Relaxed crystal structures

Ag2PdF6 (P-3m1), relaxed in r2SCAN:
{"group": "P-3m1", "cell": {"a": 5.54, "c": 4.243}, "sites": [["Ag", "2d", "1/3", "2/3", 0.3036], ["Pd", "1a", 0, 0, 0], ["F", "6i", 0.1711, 0.8289, 0.7611]]}

Pd6Ag2B (P-3m1), relaxed in r2SCAN:
{"group": "P-3m1", "cell": {"a": 5.677, "c": 4.753}, "sites": [["Ag", "2d", "1/3", "2/3", 0.2408], ["B", "1a", 0, 0, 0], ["Pd", "6i", 0.1688, 0.8312, 0.7413]]}

Pd6Cu2B (P-3m1), relaxed in r2SCAN:
{"group": "P-3m1", "cell": {"a": 5.566, "c": 4.598}, "sites": [["Cu", "2d", "1/3", "2/3", 0.2398], ["B", "1a", 0, 0, 0], ["Pd", "6i", 0.1721, 0.8279, 0.7412]]}

Pd6Au2B (P-3m1), relaxed in r2SCAN:
{"group": "P-3m1", "cell": {"a": 5.674, "c": 4.773}, "sites": [["Au", "2d", "1/3", "2/3", 0.2455], ["B", "1a", 0, 0, 0], ["Pd", "6i", 0.1688, 0.8312, 0.7426]]}

Ni6Zn2B (P-3m1), relaxed in r2SCAN:
{"group": "P-3m1", "cell": {"a": 5.107, "c": 4.243}, "sites": [["Zn", "2d", "1/3", "2/3", 0.2282], ["B", "1a", 0, 0, 0], ["Ni", "6i", 0.1711, 0.8289, 0.7304]]}

Pd8B (P-3m1), relaxed in r2SCAN:
{"group": "P-3m1", "cell": {"a": 5.606, "c": 4.72}, "sites": [["Pd", "2d", "1/3", "2/3", 0.2394], ["B", "1a", 0, 0, 0], ["Pd", "6i", 0.1702, 0.8298, 0.7401]]}

Rh6Hg2B (P-3m1), relaxed in r2SCAN:
{"group": "P-3m1", "cell": {"a": 5.608, "c": 4.775}, "sites": [["Hg", "2d", "1/3", "2/3", 0.2302], ["B", "1a", 0, 0, 0], ["Rh", "6i", 0.167, 0.833, 0.7323]]}

Pd6Au2B (Fm-3m), relaxed in r2SCAN:
{"group": "Fm-3m", "cell": {"a": 8.101}, "sites": [["Au", "8c", 0.25, 0.25, 0.25], ["B", "4a", 0, 0, 0], ["Pd", "24e", 0.2544, 0, 0]]}

Pt6BeHg2 (P-3m1), relaxed in r2SCAN:
{"group": "P-3m1", "cell": {"a": 5.573, "c": 5.376}, "sites": [["Hg", "2d", "1/3", "2/3", 0.1591], ["Be", "1a", 0, 0, 0], ["Pt", "6i", 0.1694, 0.8306, 0.7055]]}
